Relaxed surfaces of Th2Co2In (P4/mbm)

Miller indices refer to the conventional cell with roughly a = 7.5 Å, c = 3.8 Å. A slab's termination, or an adsorbate's site, needn't be the most stable one. Unless it was free, the lattice is the bulk crystal's, which may come from another functional.

A (201) slab (16 Co, 8 In and 16 Th atoms), relaxed in r2SCAN:
40
Lattice="7.5249 0 0 0 10.5064 0 0 0 24.8745" pbc="T T F"
Th 4.889 4.328 8.102
Th 6.398 9.581 8.102
Co 6.53 2.112 8.411
Co 4.758 7.365 8.411
In 3.81 1.174 8.536
In 7.478 6.427 8.536
Th 1.159 3.325 8.849
Th 2.604 8.578 8.849
Co 0.742 0.228 9.035
Co 3.021 5.481 9.035
Co 6.606 4.334 10.195
Co 4.681 9.588 10.195
Th 6.224 1.464 10.83
Th 5.063 6.717 10.83
In 3.726 3.615 11.035
In 0.036 8.868 11.035
Th 2.437 0.57 11.535
Th 1.326 5.823 11.535
Co 0.999 3.004 11.736
Co 2.764 8.257 11.736
Co 4.761 1.704 13.139
Co 6.526 6.957 13.139
Th 6.199 4.138 13.339
Th 5.088 9.391 13.339
In 7.489 1.093 13.84
In 3.799 6.346 13.84
Th 2.461 3.244 14.044
Th 1.301 8.497 14.044
Co 2.844 0.373 14.679
Co 0.918 5.626 14.679
Co 4.504 4.48 15.84
Co 6.783 9.733 15.84
Th 4.921 1.383 16.026
Th 6.366 6.636 16.026
In 0.047 3.534 16.339
In 3.715 8.787 16.339
Co 2.767 2.596 16.464
Co 0.995 7.849 16.464
Th 1.127 0.38 16.772
Th 2.636 5.633 16.772

A (211) slab (40 Co, 20 In and 40 Th atoms), relaxed in r2SCAN:
100
Lattice="10.5064 0 0 5.1168 15.9397 0 0 0 28.0156" pbc="T T F"
In 1.224 0.392 7.907
Th 11.537 7.385 8.732
Th 13.915 15.267 8.76
In 9.058 4.938 8.955
In 11.641 12.807 8.992
Th 8.485 14.026 9.041
Co 10.039 2.23 9.139
Th 5.853 6.127 9.103
Co 9.095 7.716 9.052
Co 11.412 15.69 9.07
Th 1.559 3.464 9.175
Th 4.178 11.403 9.175
Co 6.731 11.799 9.237
Co 4.347 3.864 9.307
Th 6.907 2.394 9.395
Co 5.459 14.048 9.377
Th 9.469 10.275 9.465
Co 2.836 5.852 9.567
Co 12.379 10.149 9.582
In 3.891 1.192 9.922
In 6.433 9.208 10.113
Co 7.007 4.544 10.853
Co 9.61 12.487 10.851
Co 8.326 0.764 11.002
Th 0.788 0.25 11.111
Th 3.39 8.194 11.1
Co 10.829 8.585 11.152
Th 8.553 7.043 11.549
Th 11.136 15.035 11.492
In 11.621 5.767 11.599
Th 6.728 12.26 11.621
In 14.228 13.662 11.585
Co 8.312 14.878 11.612
Th 4.141 4.261 11.667
Co 5.747 6.906 11.653
Th 9.422 3.25 11.905
Co 4.185 10.757 11.912
Th 12.007 11.217 11.967
Co 1.554 2.674 12.118
In 6.443 2.149 12.751
In 8.987 10.11 12.789
Th 3.357 1.081 13.512
Th 5.903 9.072 13.544
Co 9.693 5.412 13.664
Co 12.236 13.416 13.716
Co 10.793 1.286 13.926
Co 13.432 9.346 13.877
Th 6.77 5.224 14.007
In 3.701 6.58 14.008
Th 11.139 7.936 14.008
Th 9.336 13.227 13.998
In 6.26 14.55 14.008
Th 13.69 15.873 14.018
Co 4.477 3.815 14.139
Co 7.116 11.874 14.09
Co 10.79 15.684 14.3
Co 8.216 7.749 14.352
Th 1.5 4.089 14.471
Th 4.045 12.079 14.503
In 8.922 3.05 15.227
In 11.466 11.011 15.264
Co 5.848 10.486 15.897
Th 5.902 1.943 16.048
Co 3.218 2.403 16.104
Th 8.487 9.91 16.111
Th 3.261 8.899 16.348
Th 0.675 0.9 16.395
Co 12.162 6.254 16.362
In 6.288 7.393 16.416
Co 14.714 14.222 16.403
In 8.797 15.438 16.431
Th 9.356 6.117 16.466
Th 11.89 14.064 16.524
Co 7.079 4.575 16.864
Th 4.012 4.966 16.915
Th 6.614 12.91 16.904
Co 9.583 12.396 17.013
Co 8.299 0.673 17.165
Co 10.901 8.616 17.162
In 11.476 3.952 17.903
In 14.018 11.968 18.094
Co 5.53 3.011 18.434
Co 4.567 7.308 18.448
Th 8.44 2.885 18.55
Th 11.002 10.766 18.621
Co 7.06 15.052 18.639
Co 3.055 9.296 18.708
Co 0.672 1.362 18.779
Th 3.224 1.758 18.841
Th 5.844 9.696 18.84
Th 12.055 7.033 18.912
Co 7.87 10.93 18.876
Co 11.613 13.41 18.945
In 6.267 0.353 19.024
Co 8.814 5.445 18.963
Th 14.54 15.074 18.975
In 8.851 8.222 19.06
Th 6.372 5.775 19.284
Th 9.11 13.833 19.256
In 6.178 12.768 20.108

A (210) slab (32 Co, 16 In and 32 Th atoms), relaxed in r2SCAN:
80
Lattice="3.666 0 0 0 33.6525 0 0 0 29.081" pbc="T T F"
In 1.833 31.418 7.843
Co 1.833 24.997 8.45
Th 0 26.977 8.578
Co 1.833 7.987 8.778
Co 1.833 28.807 8.799
Th 0 9.848 8.854
Co 1.833 11.89 8.956
In 1.833 20.237 9.303
Th 0 23.222 9.323
Th 0 17.355 9.482
Th 0 0.33 9.61
In 1.833 3.212 9.629
Th 0 6.136 9.644
Th 0 13.528 9.82
Th 0 30.25 10.304
Co 1.833 15.483 10.635
Co 1.833 32.352 10.755
In 1.833 25.377 11.038
Co 1.833 11.053 11.06
Co 1.833 22.35 11.107
Co 1.833 28.312 11.125
Co 1.833 18.114 11.281
In 1.833 8.331 11.379
Co 1.833 5.396 11.451
Co 1.833 1.168 11.639
Th 0 20.232 12.079
Th 0 3.223 12.385
In 1.833 13.488 12.66
Th 0 16.249 12.791
Th 0 10.726 12.866
Th 0 27.461 12.855
In 1.833 30.243 13.101
Th 0 33.059 13.089
Th 0 23.6 13.219
Th 0 6.633 13.592
Co 1.833 21.499 13.908
Co 1.833 25.657 13.86
Co 1.833 4.519 14.209
Co 1.833 8.702 14.24
In 1.833 18.555 14.358
In 1.833 1.637 14.723
Co 1.833 11.489 14.841
Co 1.833 15.673 14.872
Co 1.833 28.187 15.221
Co 1.833 32.345 15.173
Th 0 13.559 15.489
Th 0 30.244 15.862
Th 0 20.785 15.992
In 1.833 23.601 15.98
Th 0 9.466 16.215
Th 0 26.383 16.226
Th 0 3.943 16.29
In 1.833 6.703 16.421
Th 0 16.968 16.696
Th 0 33.611 17.002
Co 1.833 19.023 17.442
Co 1.833 14.796 17.63
In 1.833 11.86 17.702
Co 1.833 2.077 17.8
Co 1.833 9.138 18.021
Co 1.833 25.532 17.956
In 1.833 28.467 18.043
Co 1.833 31.494 17.974
Co 1.833 21.492 18.326
Co 1.833 4.709 18.446
Th 0 23.594 18.777
Th 0 6.663 19.261
Th 0 14.056 19.437
In 1.833 16.98 19.452
Th 0 19.862 19.471
Th 0 2.836 19.599
Th 0 30.622 19.758
In 1.833 33.607 19.778
Co 1.833 8.302 20.125
Th 0 10.344 20.227
Co 1.833 12.204 20.303
Co 1.833 25.037 20.282
Th 0 26.867 20.503
Co 1.833 28.847 20.631
In 1.833 22.426 21.238

A (110) slab (12 Co, 6 In and 12 Th atoms), relaxed in r2SCAN:
30
Lattice="3.666 0 0 0 10.6418 0 0 0 31.5828" pbc="T T F"
In 1.833 0.556 7.899
Th 0 8.247 8.818
Co 1.833 2.727 9.682
Th 0 4.543 10.101
Co 1.833 6.636 10.418
Co 1.833 9.323 10.378
Th 0 0.913 10.6
Co 1.833 2.521 12.085
Th 0 7.869 12.306
In 1.833 5.211 12.95
In 1.833 10.56 13.184
Th 0 2.605 14.005
Co 1.833 7.823 14.373
Co 1.833 1.087 15.791
Co 1.833 3.813 15.791
Th 0 6.046 15.791
Th 0 9.659 15.791
Co 1.833 7.823 17.21
Th 0 2.605 17.577
In 1.833 10.56 18.398
In 1.833 5.211 18.633
Th 0 7.869 19.277
Co 1.833 2.521 19.497
Th 0 0.913 20.982
Co 1.833 6.636 21.165
Co 1.833 9.323 21.205
Th 0 4.543 21.482
Co 1.833 2.727 21.901
Th 0 8.247 22.765
In 1.833 0.556 23.684
